Relaxed structures: TlTaF6

One point defect at a time was put into TlTaF6: Tl vacancy; Ta-on-Tl antisite; H interstitial. The perfect cell has 32 atoms. Its lattice was held, and the atoms relaxed.

A neutral Tl vacancy in TlTaF6 (R-3), 32-atom cell, spin-polarized, relaxed in PBEsol (GPAW):
{"group": "R-3", "cell": {"a": 12.337, "c": 16.711}, "sites": [["F", "18f", 0.0188, 0.2402, 0.768], ["F", "18f", 0.0289, 0.7402, 0.7603], ["F", "18f", 0.044, 0.1423, 0.4336], ["F", "18f", 0.0645, 0.8758, 0.8938], ["Ta", "3b", 0, 0, 0.5], ["Ta", "9d", 0, 0.5, 0.5], ["Tl", "9e", 0, 0.5, 0]]}

A neutral H interstitial in TlTaF6 (R-3), 32-atom cell, spin-polarized, relaxed in PBEsol (GPAW):
33
Lattice="6.1687 3.5615 -5.5703 0 -7.123 -5.5703 -6.1687 3.5615 -5.5703" pbc="T T T"
Ta 0.093 3.673 -13.528
F -2.536 -0.213 -12.861
F 1.09 2.268 -12.699
Tl 3.209 1.317 -11.291
Tl -6.008 -3.3 -10.888
F 2.865 3.653 -9.947
F -0.806 -1.515 -9.69
F 1.317 0.144 -9.607
F -1.202 1.164 -9.554
F -3.895 -4.292 -9.455
F 2.066 -3.919 -9.506
F -1.587 5.763 -9.536
F 5.698 -1.098 -9.376
F -4.662 0.731 -9.079
Ta -0.235 -0.117 -8.513
Ta 3.03 -5.183 -8.441
F 4.521 3.536 -7.759
F 1.942 4.368 -7.51
F 0.724 -1.386 -7.444
F -1.783 -0.42 -7.425
F -2.17 4.222 -7.396
F 1.507 -5.432 -7.308
F 0.347 1.276 -7.333
F -2.285 -4.444 -7.24
F 4.626 -0.236 -7.03
F -5.614 1.462 -6.643
Tl 0.002 3.54 -5.788
Tl 2.841 -1.701 -5.616
F -1.25 1.863 -4.066
F 2.427 0.54 -4.031
F -1.037 -1.93 -3.309
Ta -2.836 1.457 -3.078
H -1.339 -0.982 -2.751
